Relaxed structures: Pm-3m TmIn3(110) on I-42d CuInTe2(110)

2 cells of TmIn3(110) on 1 of CuInTe2(110), with [1-1-1] along [1-11]; the film is strained by −3.6% and −3.7% in the plane and +3.4% along its normal. The learned potential PET-MAD placed the film on the substrate, for up to three pairs of terminations. DFT then relaxed up to 6 Å on each side of the interface, with the rest of the substrate held and the rest of the film rigid, and the same atoms of each slab alone.

The interface (11 Cu, 35 In, 22 Te and 8 Tm atoms), relaxed in r2SCAN+rVV10:
76
Lattice="7.5997 0 0 -2.5272 7.1672 0 0 0 50.4" pbc="T T F"
Te 2.294 6.181 6.996
Te -0.016 2.795 7.107
In 7.072 0.182 7.93
Cu 2.158 3.858 7.916
Te 3.759 2.514 9.325
Cu 1.48 7.069 9.26
In -1.269 3.646 9.455
Te -1.065 6.421 9.625
Te 2.629 6.36 11.476
In 2.54 3.551 11.63
Cu -2.525 7.165 11.612
Te -0.084 2.565 11.779
Te -1.348 6.149 13.674
In 3.8 0 13.824
Cu -1.264 3.584 13.824
Te 3.889 2.81 13.974
Te 0.089 2.81 15.869
In 0 0 16.019
Cu 2.536 3.584 16.019
Te 2.452 6.149 16.169
Te 3.715 2.565 18.064
Cu 3.8 0 18.214
In -1.264 3.584 18.214
Te -1.174 6.394 18.364
Te 2.625 6.394 20.259
Cu 0 0 20.409
In 2.536 3.584 20.409
Te -0.084 2.565 20.56
Te -1.348 6.149 22.454
In 3.8 0 22.604
Cu -1.264 3.584 22.604
Te 3.889 2.81 22.755
Te 0.083 2.801 24.634
Cu 2.509 3.621 24.75
In 5.068 7.149 24.824
Te 2.424 6.168 24.976
Te 3.732 2.549 26.732
In -1.257 3.59 26.981
Cu 1.233 7.156 27.038
Te -1.24 6.403 27.218
In 2.916 3.508 29.205
Te 2.395 6.397 29.217
Te -0.022 2.616 29.325
Cu 4.955 7.097 29.272
Tm 5.963 1.044 31.523
Tm 0.937 4.711 31.54
In -1.624 6.43 31.577
In 3.495 2.854 31.843
In 3.355 0.198 33.172
In 0.861 2.001 33.182
In 5.963 3.841 33.17
In 3.421 5.602 33.216
In 5.94 1.115 34.866
In 0.882 4.691 34.871
Tm -1.658 6.499 34.932
Tm 3.404 2.905 34.96
In 3.429 0.198 36.505
In 0.847 2.025 36.517
In 5.97 3.786 36.503
In 3.392 5.612 36.515
Tm 5.946 1.109 38.166
In 3.414 2.903 38.166
Tm 0.883 4.693 38.166
In -1.65 6.486 38.166
In 3.44 0.194 39.895
In 0.845 2.031 39.903
In 5.976 3.777 39.895
In 3.381 5.615 39.903
Tm 3.414 2.901 41.455
Tm -1.65 6.484 41.455
In 5.943 1.109 41.711
In 0.88 4.693 41.711
In 3.459 0.184 43.27
In 0.834 2.038 43.265
In 5.996 3.767 43.27
In 3.371 5.621 43.265

The slab of I-42d CuInTe2(110) alone (11 Cu, 11 In and 22 Te atoms), relaxed in r2SCAN+rVV10:
44
Lattice="7.5997 0 0 -2.5272 7.1672 0 0 0 35.84" pbc="T T F"
Te 2.294 6.181 6.696
Te -0.016 2.795 6.807
In 7.072 0.182 7.63
Cu 2.158 3.858 7.617
Te 3.759 2.514 9.024
Cu 1.48 7.069 8.96
In -1.269 3.646 9.155
Te -1.065 6.421 9.325
Te 2.629 6.36 11.176
In 2.54 3.551 11.33
Cu -2.525 7.165 11.312
Te -0.084 2.565 11.479
Te -1.348 6.149 13.374
In 3.8 0 13.524
Cu -1.264 3.584 13.524
Te 3.889 2.81 13.674
Te 0.089 2.81 15.569
In 0 0 15.719
Cu 2.536 3.584 15.719
Te 2.452 6.149 15.869
Te 3.715 2.565 17.764
Cu 3.8 0 17.914
In -1.264 3.584 17.914
Te -1.174 6.394 18.064
Te 2.625 6.394 19.959
Cu 0 0 20.109
In 2.536 3.584 20.109
Te -0.084 2.565 20.26
Te -1.348 6.149 22.154
In 3.8 0 22.305
Cu -1.264 3.584 22.305
Te 3.889 2.81 22.455
Te 0.077 2.814 24.343
In 0.029 0.003 24.5
Cu 2.531 3.586 24.5
Te 2.471 6.163 24.667
Te 3.718 2.458 26.489
In 6.286 3.563 26.677
Te -1.13 6.368 26.819
Cu 1.404 7.015 26.873
In 2.224 4.001 28.24
Cu 7.236 0.262 28.256
Te -0.093 2.666 29.027
Te 2.541 6.535 29.112

The strained slab of Pm-3m TmIn3(110) alone (24 In and 8 Tm atoms), relaxed in r2SCAN+rVV10:
32
Lattice="7.5997 0 0 -2.5272 7.1672 0 0 0 25.6" pbc="T T F"
In 3.371 2.93 6.965
In -1.693 6.514 6.964
Tm 5.903 1.139 7.26
Tm 0.84 4.722 7.261
In 3.322 0.276 8.652
In 0.884 2.001 8.653
In 5.858 3.86 8.652
In 3.42 5.585 8.654
In 5.904 1.138 10.369
Tm 3.373 2.93 10.441
In 0.841 4.722 10.369
Tm -1.691 6.513 10.441
In 3.393 0.226 11.999
In 0.816 2.05 11.999
In 5.929 3.81 11.999
In 3.352 5.634 11.999
Tm 5.905 1.137 13.649
In 3.373 2.93 13.649
Tm 0.842 4.721 13.649
In -1.69 6.514 13.649
In 3.4 0.221 15.378
In 0.805 2.059 15.386
In 5.936 3.805 15.378
In 3.341 5.643 15.386
Tm 3.373 2.928 16.938
Tm -1.69 6.512 16.938
In 5.903 1.137 17.194
In 0.839 4.721 17.194
In 0.794 2.066 18.748
In 3.33 5.649 18.748
In 3.419 0.212 18.753
In 5.955 3.795 18.753

The interface (11 Cu, 35 In, 22 Te and 8 Tm atoms), relaxed in r2SCAN+rVV10:
76
Lattice="7.5997 0 0 -2.5272 7.1672 0 0 0 50.4" pbc="T T F"
Te 2.294 6.181 6.941
Te -0.016 2.795 7.052
In 7.072 0.182 7.875
Cu 2.158 3.858 7.861
Cu 1.48 7.069 9.205
Te 3.759 2.514 9.269
In -1.269 3.646 9.4
Te -1.065 6.421 9.57
Te 2.629 6.36 11.421
In 2.54 3.551 11.575
Cu -2.525 7.165 11.557
Te -0.084 2.565 11.724
Te -1.348 6.149 13.618
In 3.8 0 13.769
Cu -1.264 3.584 13.769
Te 3.889 2.81 13.919
Te 0.089 2.81 15.814
In 0 0 15.964
Cu 2.536 3.584 15.964
Te 2.452 6.149 16.114
Te 3.715 2.565 18.009
Cu 3.8 0 18.159
In -1.264 3.584 18.159
Te -1.174 6.394 18.309
Te 2.625 6.394 20.204
Cu 0 0 20.354
In 2.536 3.584 20.354
Te -0.084 2.565 20.504
Te -1.348 6.149 22.399
In 3.8 0 22.549
Cu -1.264 3.584 22.549
Te 3.889 2.81 22.7
Te 0.093 2.789 24.547
Cu 2.516 3.601 24.701
In 5.068 7.143 24.79
Te 2.424 6.144 24.908
Te 3.743 2.516 26.655
In 6.335 3.577 26.872
Cu 1.215 7.131 26.951
Te -1.257 6.388 27.215
In 2.83 3.47 29.116
Te 2.407 6.311 29.069
Te 0.002 2.601 29.157
Cu 4.899 7.111 29.257
In -1.325 6.191 31.384
In 6.275 0.699 31.551
In 3.813 2.559 31.603
In 1.185 4.457 31.675
In 1.263 1.675 33.078
In 3.794 5.233 33.161
Tm 6.31 3.445 33.396
Tm 1.247 7.071 33.427
In -1.366 6.21 34.847
In 3.711 2.615 34.942
In 6.306 0.782 34.991
In 1.238 4.363 34.99
Tm 1.233 1.669 36.611
In 6.303 3.481 36.629
Tm 3.778 5.267 36.617
In 1.229 7.046 36.637
In 6.287 0.787 38.267
In 3.756 2.581 38.272
In 1.224 4.37 38.267
In -1.307 6.164 38.272
Tm 6.293 3.473 39.876
Tm 1.23 7.057 39.876
In 1.222 1.682 39.952
In 3.759 5.265 39.952
In 6.248 0.815 41.696
In 3.791 2.554 41.69
In 1.184 4.399 41.696
In -1.273 6.137 41.69
Tm 1.221 1.682 43.202
Tm 3.757 5.266 43.202
In 6.288 3.474 43.392
In 1.225 7.057 43.392

The strained slab of Pm-3m TmIn3(110) alone (24 In and 8 Tm atoms), relaxed in r2SCAN+rVV10:
32
Lattice="7.5997 0 0 -2.5272 7.1672 0 0 0 25.6" pbc="T T F"
In 6.299 0.775 6.93
In 3.7 2.614 6.931
In 1.235 4.359 6.93
In -1.364 6.198 6.931
In 1.199 1.695 8.485
In 3.735 5.279 8.485
Tm 6.267 3.487 8.752
Tm 1.204 7.07 8.752
In 6.317 0.762 10.275
In 3.68 2.628 10.275
In 1.253 4.346 10.275
In -1.383 6.212 10.275
Tm 1.199 1.695 12.023
In 6.266 3.487 11.965
Tm 3.735 5.279 12.023
In 1.203 7.071 11.965
In 6.263 0.799 13.624
In 3.731 2.593 13.629
In 1.199 4.383 13.624
In -1.332 6.177 13.629
Tm 6.269 3.486 15.233
Tm 1.205 7.069 15.233
In 1.198 1.694 15.309
In 3.734 5.278 15.309
In 3.766 2.566 17.046
In -1.298 6.15 17.046
In 6.223 0.827 17.053
In 1.16 4.411 17.053
Tm 1.196 1.694 18.558
Tm 3.733 5.278 18.558
In 6.264 3.486 18.749
In 1.2 7.07 18.749
